Relaxed structures: amorphous Hf30Zr30Ta28Lu12 oxide

A learned potential made each cell by melting and quenching, and DFT then relaxed it at 0 K.

A cell of the glass, with its volume free (Hf10Lu3O67Ta9Zr10), relaxed in r2SCAN+rVV10:
99
Lattice="10.9343 0 0 0 10.9343 0 0 0 10.9343" pbc="T T T"
O 3.935 2.302 0.004
O 4.12 10.601 0.093
Hf 2.249 0.386 0.254
O 0.23 5.756 0.252
O 9.357 8.547 0.422
O 7.34 4.414 0.495
O 6.727 9.745 0.837
O 6.254 1.518 1.076
O 2.577 4.504 1.103
O 1.831 9.613 1.26
O 8.925 0.109 1.363
O 9.951 4.115 1.534
Zr 10.685 9.76 1.494
O 3.447 7.292 1.647
Ta 4.857 6.117 1.699
O 6.373 7.111 1.822
O 5.244 4.048 1.933
Lu 5.159 10.778 2.025
O 0.299 0.866 2.071
Hf 3.379 2.948 2.065
Lu 9.366 2.117 2.193
Ta 10.672 5.911 2.231
O 0.396 7.75 2.167
Zr 7.705 8.643 2.229
O 2.934 0.954 2.274
O 8.958 6.819 2.686
Hf 2.267 8.297 2.897
O 1.729 2.957 3.233
O 1.254 5.499 3.228
O 9.449 9.459 3.305
O 7.602 2.524 3.368
O 3.82 9.468 3.449
O 6.388 9.514 3.408
Ta 1.252 1.099 3.711
O 4.578 5.677 3.663
O 1.052 9.863 3.697
O 4.374 2.838 3.819
Ta 6.229 3.634 3.776
O 9.985 4.999 3.987
O 10.548 2.304 4.156
O 7.197 5.182 4.15
O 5.451 0.59 4.37
Hf 0.764 4.157 4.738
Ta 8.665 6.323 4.66
O 2.401 7.324 4.791
O 7.645 7.833 4.835
Ta 5.08 9.653 4.936
Ta 10.386 9.453 4.977
O 10.362 7.552 5.206
O 0.254 0.371 5.297
O 2.336 1.642 5.379
O 2.729 4.529 5.447
Ta 3.837 6.042 5.395
O 4.979 7.776 5.444
Hf 4.366 1.707 5.565
O 6.022 3.143 5.64
Zr 9.707 1.61 6.096
O 9.097 10.316 6.068
O 3.798 10.571 6.083
O 9.969 3.526 6.331
O 0.464 5.415 6.366
O 6.346 9.557 6.475
O 8.346 5.976 6.585
Zr 1.204 7.258 6.648
O 0.843 9.244 6.579
O 5.299 5.607 6.656
Zr 6.596 7.433 6.822
Lu 1.857 0.147 7.023
O 7.845 1.444 6.98
O 3.043 6.729 7.261
O 4.859 1.73 7.534
O 0.018 1.301 7.684
Zr 6.647 3.052 7.668
Hf 9.851 5.049 7.714
Hf 7.676 10.431 7.707
O 8.189 8.458 8.033
O 10.877 7.032 8.282
O 8.295 3.839 8.505
O 5.636 7.393 8.543
Zr 4.392 5.88 8.685
O 5.372 4.133 8.835
O 2.672 0.462 9.026
O 6.28 10.559 9.17
O 8.927 0.036 9.276
O 10.751 3.89 9.285
O 2.516 4.977 9.276
Hf 4.668 0.826 9.423
O 8.85 6.06 9.527
Zr 9.46 7.882 9.45
Zr 10.515 1.431 9.646
O 6.503 2.041 9.56
O 0.349 10.727 10.505
Ta 1.419 4.325 10.555
Hf 9.061 4.331 10.61
Hf 7.534 0.439 10.844
O 9.039 2.235 10.825
O 1.226 2.335 10.781
Zr 5.722 3.498 10.827
O 4.829 5.576 10.795

A cell of the glass, with its volume free (Hf9Lu5O66Ta9Zr9), relaxed in r2SCAN+rVV10:
98
Lattice="10.6818 0 0 0 10.6818 0 0 0 10.6818" pbc="T T T"
Zr 4.713 3.187 0.043
O 4.659 5.223 0.137
O 9.43 3.935 0.17
Lu 1.022 4.085 0.213
Hf 10.597 7.735 0.319
O 2.885 0.21 0.371
Ta 0.883 0.137 0.493
O 1.33 6.301 0.595
Zr 6.794 0.731 0.697
O 8.781 6.684 0.662
O 10.048 9.839 0.958
O 0.493 1.93 1.074
Zr 3.27 6.473 1.174
O 5.751 7.537 1.18
O 4.965 1.208 1.357
O 7.46 9.674 1.413
O 2.707 4.377 1.553
O 7.664 2.256 1.677
O 5.092 3.485 2.103
O 7.377 5.151 2.189
Ta 3.464 0.454 2.296
Zr 9.578 2.612 2.294
O 10.531 4.392 2.305
O 10.444 7.575 2.278
O 2.828 8.01 2.369
O 1.655 10.408 2.477
Hf 9.287 5.982 2.635
Hf 6.256 6.747 2.947
Lu 9.178 9.339 3.02
Ta 3.499 3.937 3.232
O 4.284 5.769 3.202
O 8.03 7.48 3.35
O 3.144 1.965 3.368
Zr 6.65 3.469 3.412
O 9.485 0.903 3.486
O 4.141 10.066 3.591
O 8.634 3.347 4
Ta 2.036 8.886 3.978
O 1.882 4.376 4.182
O 6.466 1.6 4.342
O 0.274 9.051 4.282
O 6.707 5.172 4.562
O 10.015 5.99 4.602
O 7.876 9.82 4.718
O 4.66 3.567 4.78
O 2.136 7.127 4.862
O 5.722 7.523 4.902
Zr 8.246 1.124 5.119
Ta 1.04 5.573 5.332
Lu 4.432 1.184 5.375
O 2.446 10.072 5.515
Lu 4.864 5.64 5.647
Lu 8.369 5.039 5.905
Hf 6.768 8.788 6.051
O 5.335 10.123 6.241
O 10.612 4.182 6.274
O 8.164 2.856 6.456
O 2.629 5.083 6.646
O 8.407 7.272 6.675
O 2.581 1.83 6.825
O 10.401 1.215 6.866
O 7.827 0.053 7.046
O 0.716 6.732 7.048
O 5.612 1.813 7.107
O 6.373 5.015 7.194
Zr 1.701 10.634 7.244
O 10.465 9.38 7.257
O 4.339 6.745 7.455
Ta 9.966 2.925 7.615
Ta 9.84 7.671 7.781
Ta 2.523 6.7 8.016
Zr 6.775 3.116 8.074
Zr 2.72 3.387 8.101
O 2.181 8.612 8.115
O 6.406 8.745 8.142
Hf 5.77 0.03 8.233
O 8.773 4.576 8.156
O 3.63 10.637 8.306
Hf 9.221 0.023 8.482
O 4.646 3.895 8.571
O 8.729 2.029 8.842
O 0.712 3.235 8.773
Hf 5.377 5.834 9.035
O 2.22 5.269 9.149
O 0.555 0.358 9.278
O 10.137 6.418 9.288
O 9.188 8.701 9.345
O 7.108 6.697 9.473
O 5.933 1.795 9.67
O 7.553 10.53 9.665
O 3.711 7.293 9.801
Hf 3.342 9.323 9.781
O 6.797 4.243 9.888
Ta 8.481 5.248 9.989
O 2.88 2.795 10.082
O 5.292 9.748 10.243
Hf 6.957 8.528 10.398
O 1.504 8.918 10.608

A cell of the glass, with its volume free (Hf10Lu3O67Ta9Zr10), relaxed in r2SCAN+rVV10:
99
Lattice="10.9607 0 0 0 10.9607 0 0 0 10.9607" pbc="T T T"
O 9.861 4.63 0.238
O 8.99 7.796 0.16
O 4.738 4.571 0.267
O 3.318 9.86 0.289
O 4.304 7.613 0.385
O 7.569 1.914 0.609
Zr 5.71 6.187 0.858
O 9.835 0.919 1.056
Zr 5.818 2.901 1.073
O 6.743 8.2 1.225
O 7.079 4.662 1.316
Hf 5.032 9.454 1.34
O 4.744 0.631 1.391
O 1.62 1.496 1.437
O 10.634 9.17 1.535
Ta 0.45 0.065 1.813
Zr 8.91 4.697 2.112
Hf 8.789 8.287 2.18
O 3.933 3.072 2.297
Hf 8.431 1.317 2.477
O 2.803 5.751 2.512
O 8.016 10.194 2.615
Hf 3.165 1.202 2.651
O 9.796 6.455 2.651
O 9.425 3.049 2.837
O 5.448 6.411 2.836
O 6.496 2.322 2.888
O 4.197 8.899 3.044
O 2.003 10.428 2.954
O 10.414 0.521 3.404
Ta 3.794 6.96 3.542
Zr 2.85 4.025 3.72
O 7.625 7.773 3.892
O 2.001 7.922 3.907
O 9.962 8.72 3.957
O 1.95 2.269 4.099
O 7.521 4.666 4.192
Zr 0.164 7.148 4.17
O 3.881 0.417 4.426
O 0.977 5.046 4.383
O 7.983 1.198 4.521
Ta 2.932 9.626 4.697
Zr 8.294 9.931 4.692
Zr 6.705 2.77 4.804
O 3.757 5.561 4.868
O 4.414 3.132 5.063
Zr 7.614 6.346 5.228
O 4.118 8.024 5.338
Lu 0.303 1.039 5.353
O 9.686 5.891 5.475
O 1.398 10.108 5.529
O 6.645 9.71 5.822
O 9.507 10.794 6.056
O 10.738 3.038 6.15
Ta 0.487 4.695 6.187
O 6.013 1.532 6.253
O 0.615 7.102 6.287
O 8.81 8.318 6.263
Hf 3.978 1.195 6.395
O 3.951 10.076 6.439
O 5.969 6.719 6.547
Hf 4.324 4.618 6.553
O 6.401 4.089 6.738
O 2.235 4.513 6.848
Ta 5.32 8.679 6.823
O 1.939 1.267 7.119
Ta 9.906 7.127 7.213
O 8.26 6.087 7.556
O 4.191 2.893 7.679
Hf 8.71 10.156 7.757
O 10.691 5.324 8.083
O 4.936 0.542 8.221
Hf 6.244 2.197 8.166
O 6.98 8.92 8.186
O 7.827 0.999 8.324
O 10.488 0.204 8.365
Ta 6.669 5.445 8.396
O 4.358 8.186 8.389
O 4.712 5.303 8.466
O 9.956 8.479 8.514
Ta 1.298 0.705 8.857
O 2.559 10.246 8.917
O 7.203 3.847 9.165
O 10.916 2.533 9.441
Lu 3.564 3.754 9.642
O 2.598 1.779 9.835
Ta 0.025 4.365 9.762
O 6.712 6.622 9.922
Zr 3.025 8.371 9.892
O 1.175 7.75 10.05
O 8.745 10.105 9.986
Zr 4.201 0.415 10.068
Lu 9.096 1.331 10.106
O 5.232 2.243 10.115
O 1.735 4.702 10.199
Hf 7.292 8.666 10.168
Hf 10.594 8.936 10.462
O 5.854 10.034 10.484
O 0.637 10.695 10.655

A cell of the glass, with its volume free (Hf10Lu5O70Ta9Zr10), relaxed in r2SCAN+rVV10:
104
Lattice="10.9709 0 0 0 10.9709 0 0 0 10.9709" pbc="T T T"
O 7.771 0.587 0.111
O 10.272 10.515 0.128
O 0.071 5.505 0.203
O 2.834 6.083 0.255
O 5.642 7.367 0.314
Zr 1.426 10.323 0.387
O 5.186 1.614 0.614
Lu 9.069 4.524 0.824
Hf 9.711 1.309 0.87
O 7.118 3.342 0.97
O 7.753 6.22 0.996
O 0.78 1.187 1.338
Hf 7.724 9.926 1.362
O 5.607 10.074 1.403
Ta 0.23 7.178 1.521
O 5.099 5.096 1.816
Ta 6.274 6.688 2.091
O 2.64 9.885 2.14
Zr 5.5 2.908 2.15
O 9.835 2.937 2.218
O 3.31 3.193 2.163
Hf 3.035 5.283 2.194
O 9.928 6.029 2.439
O 8.938 0.162 2.453
O 1.792 7.052 2.544
O 7.528 8.325 2.643
O 10.728 8.69 2.558
Zr 1.528 2.364 2.821
O 1.221 4.405 2.787
O 4.879 7.879 2.816
Ta 4.387 9.859 2.98
O 6.776 1.559 3.091
O 4.013 0.647 3.749
Hf 10.402 4.661 3.842
O 1.418 0.483 3.916
O 6.367 5.994 3.882
Lu 8.843 1.831 3.97
Lu 1.391 9.031 3.953
O 3.652 5.683 4.094
O 6.044 10.033 4.186
O 5.167 3.007 4.309
O 8.488 4.265 4.273
O 3.485 8.97 4.444
O 10.919 2.73 4.502
Lu 8.03 8.991 4.675
O 2.521 2.704 4.817
Zr 5.918 1.06 4.888
Zr 4.874 7.458 4.966
Ta 2.608 0.846 5.373
Zr 4.043 4.16 5.413
O 9.184 7.231 5.364
O 9.02 10.885 5.38
Hf 7.637 5.644 5.495
O 7.482 2.004 5.674
O 10.845 5.148 5.7
O 6.735 7.584 5.698
O 1.468 7.504 5.773
O 1.668 10.185 6.015
O 4.344 0.688 6.28
Zr 0.619 3.244 6.436
O 2.182 4.623 6.45
O 6.149 4.697 6.516
O 4.202 6.178 6.485
O 4.684 8.805 6.614
O 6.731 10.782 6.813
Ta 8.466 0.822 7.037
O 1.812 1.646 7.014
O 9.821 2.227 6.958
Ta 2.322 6.427 7.019
Hf 10.121 6.769 7.066
O 8.748 5.229 7.193
O 4.132 3.372 7.39
O 10.912 8.649 7.664
Ta 5.104 10.212 7.663
Ta 1.686 9.503 7.797
Ta 5.132 4.85 8.173
O 0.824 6.218 8.217
O 2.739 7.997 8.28
O 3.245 10.607 8.273
O 7.697 2.14 8.415
O 0.172 3.86 8.406
O 9.059 10.614 8.369
Zr 9.139 3.639 8.549
O 8.951 7.506 8.663
Lu 3.174 1.894 8.788
O 3.349 5.617 8.797
O 5.788 6.579 8.851
O 5.271 0.94 9.146
O 5.391 9.286 9.326
O 0.875 10.338 9.258
Hf 9.919 9.209 9.502
O 5.708 3.82 9.556
Hf 1.496 4.995 9.833
O 8.334 5.083 9.776
O 2.263 3.286 10.046
Zr 7.471 6.917 9.997
Zr 4.021 7.4 10.051
Hf 6.736 2.151 10.297
O 9.362 2.741 10.438
O 2.811 0.644 10.673
Hf 4.568 10.71 10.686
O 8.285 8.726 10.805
O 3.215 9.07 10.77
O 0.414 8.241 10.884

A cell of the glass, with its volume free (Hf10Lu3O67Ta9Zr10), relaxed in r2SCAN+rVV10:
99
Lattice="10.6327 0 0 0 10.6327 0 0 0 10.6327" pbc="T T T"
O 6.856 0.022 0.115
O 2.779 4.085 0.268
O 5.196 3.114 0.435
O 1.624 9.877 0.424
O 9.327 0.297 0.492
Hf 3.145 6.268 0.531
O 9.87 8.557 0.577
O 4.521 9.564 0.879
O 5.24 6.899 1.08
Hf 9.506 2.903 1.297
O 0.546 1.579 1.363
O 7.418 2.396 1.377
Zr 7.94 9.473 1.425
O 1.276 5.991 1.517
Ta 0.195 10.132 1.535
Hf 9.918 6.548 1.585
Ta 4.081 3.492 1.825
O 8.941 4.737 1.933
O 3.355 1.811 1.95
O 2.933 7.882 2.183
O 3.479 5.332 2.33
Ta 4.767 8.353 2.275
O 8.397 7.605 2.472
O 0.343 8.358 2.694
O 0.479 3.716 2.759
O 6.413 9.245 2.837
O 9.226 10.167 3.004
O 1.567 10.554 2.985
Zr 1.659 1.995 3.055
O 5.633 3.893 3.052
Ta 6.942 2.338 3.206
O 5.65 1.061 3.286
O 8.985 2.253 3.293
Ta 1.696 5.19 3.331
O 10.386 6.144 3.632
O 2.82 3.588 3.727
Hf 1.966 8.812 3.89
O 4.921 6.595 4.066
O 4.106 9.118 4.06
Hf 9.412 8.075 4.203
Lu 9.373 4.311 4.298
O 2.115 6.722 4.509
O 0.611 1.705 4.722
O 7.295 3.61 4.754
Ta 5.939 5.127 4.789
Zr 6.024 10.156 4.814
Zr 9.496 0.697 4.855
O 7.464 1.089 4.99
O 7.562 6.097 4.956
O 0.161 9.443 5.075
O 7.882 9.05 5.188
O 0.866 4.485 5.268
Hf 4 7.466 5.755
O 5.154 3.746 5.932
O 2.402 8.747 5.932
O 9.354 2.749 5.972
O 9.597 7.091 5.986
O 5.272 0.838 6.228
O 5.591 8.661 6.158
O 5.569 6.13 6.542
Zr 0.828 6.255 6.522
Zr 6.723 2.409 6.603
Zr 0.62 2.742 6.573
O 1.861 1.043 6.712
Zr 7.344 7.495 6.662
O 9.881 0.438 6.852
O 2.897 6.17 6.925
Hf 0.98 9.808 7.085
Lu 3.734 1.172 7.715
O 10.601 4.789 7.661
Lu 4.232 4.671 7.751
O 7.664 3.589 7.911
O 0.538 7.725 7.925
O 2.446 3.409 8.089
O 8.153 9.137 8.055
O 2.657 9.826 8.235
O 5.262 2.717 8.319
O 8.079 6.465 8.327
O 7.293 0.944 8.356
O 0.247 2.141 8.589
O 5.841 7.952 8.578
Zr 9.352 0.82 8.861
O 10.576 9.882 8.951
Hf 9.14 4.579 9.061
Ta 6.57 9.7 9.144
O 4.851 10.479 9.051
Zr 9.596 8.005 9.167
O 4.516 5.67 9.614
Hf 6.696 2.717 9.834
Ta 1.698 2.884 9.779
O 2.684 1.298 9.863
O 8.768 2.609 9.947
Hf 6.33 6.503 9.94
O 2.929 7.873 10.02
Ta 3.186 9.724 10.036
O 7.214 4.708 10.133
O 9.72 6.218 10.197
O 0.128 3.847 10.475
O 7.418 8.239 10.451

A cell of the glass, with its volume free (Hf9Lu4O67Ta10Zr9), relaxed in r2SCAN+rVV10:
99
Lattice="10.8045 0 0 0 10.8045 0 0 0 10.8045" pbc="T T T"
O 3.697 4.457 0.01
O 9.682 10.651 0.065
Zr 5.412 1.614 0.196
O 1.607 9.435 0.287
O 4.26 10.669 0.31
O 6.513 4.222 0.453
O 1.596 1.178 0.601
Zr 2.239 3.078 0.76
Zr 8.487 4.004 0.91
O 7.537 1.785 1.082
Hf 0.028 6.171 1.123
Hf 3.585 6.27 1.124
O 3.987 8.189 1.238
Hf 0.382 10.574 1.504
O 4.124 2.181 1.59
O 0.502 4.264 1.552
O 8.732 5.875 1.634
O 6.013 9.586 1.994
O 1.922 6.505 2.206
Hf 3.862 9.992 2.26
O 10.48 9.036 2.64
O 9.878 0.81 2.787
O 8.95 3.45 2.777
O 2.592 3.69 2.778
O 4.539 5.673 2.766
O 1.983 10.134 2.9
Ta 7.95 1.898 3.227
O 10.593 6.41 3.167
O 6.299 2.711 3.251
Zr 4.28 2.671 3.594
Zr 1.114 4.799 3.604
O 7.626 0.005 3.663
O 4.657 0.554 3.659
Lu 8.457 6.447 3.708
O 6.329 7.26 3.653
Lu 1.409 8.078 3.652
Ta 6.357 9.184 3.791
O 4.294 8.957 3.983
O 8.261 8.56 4.22
Hf 9.581 10.083 4.152
Ta 5.233 5.809 4.573
O 2.864 1.804 4.817
O 0.644 3.425 4.969
O 4.381 4.202 4.953
O 6.985 5.106 4.953
O 1.678 6.26 5
O 8.221 2.09 5.134
O 0.203 8.83 5.253
O 10.596 0.902 5.501
O 9.579 5.753 5.502
Zr 4.029 10.798 5.574
O 6.008 9.856 5.687
Ta 1.44 2.103 6.043
O 4.763 6.714 6.19
O 1.965 0.209 6.329
O 5.119 1.733 6.254
O 3.285 8.99 6.378
O 9.016 10.286 6.394
O 7.522 7.291 6.501
Zr 0.383 6.445 6.568
Ta 9.098 1.635 6.722
Hf 8.018 5.37 6.743
Hf 0.319 9.987 6.915
Zr 7.369 9.081 7.095
O 2.683 2.835 7.359
O 8.685 3.477 7.367
O 0.829 4.75 7.496
O 10.792 2.099 7.608
Ta 4.045 7.893 7.571
O 0.324 8.111 7.741
Ta 4.472 2.229 7.926
O 9.521 5.986 8.049
O 2.502 6.801 7.955
O 3.971 0.384 8.072
O 4.596 4.338 8.169
O 8.248 0.875 8.279
O 5.72 8.619 8.272
O 8.569 8.642 8.675
Hf 10.254 3.947 8.789
Lu 2.552 4.805 8.804
O 7.151 5.573 8.759
O 1.043 10.302 8.76
O 5.959 2.598 9.259
O 3.338 8.869 9.26
Zr 1.376 8.132 9.539
Ta 5.658 4.878 9.695
Ta 8.682 7.075 9.665
Hf 2.671 0.099 9.786
O 3.536 2.034 9.861
O 1.133 3.578 9.856
O 9.149 2.691 10.125
O 4.826 6.548 10.054
Ta 8.358 0.897 10.218
O 6.662 0.005 10.273
O 9.64 5.182 10.34
O 1.769 6.353 10.505
O 10.278 7.683 10.563
Lu 5.548 8.789 10.56
O 7.286 7.505 10.751
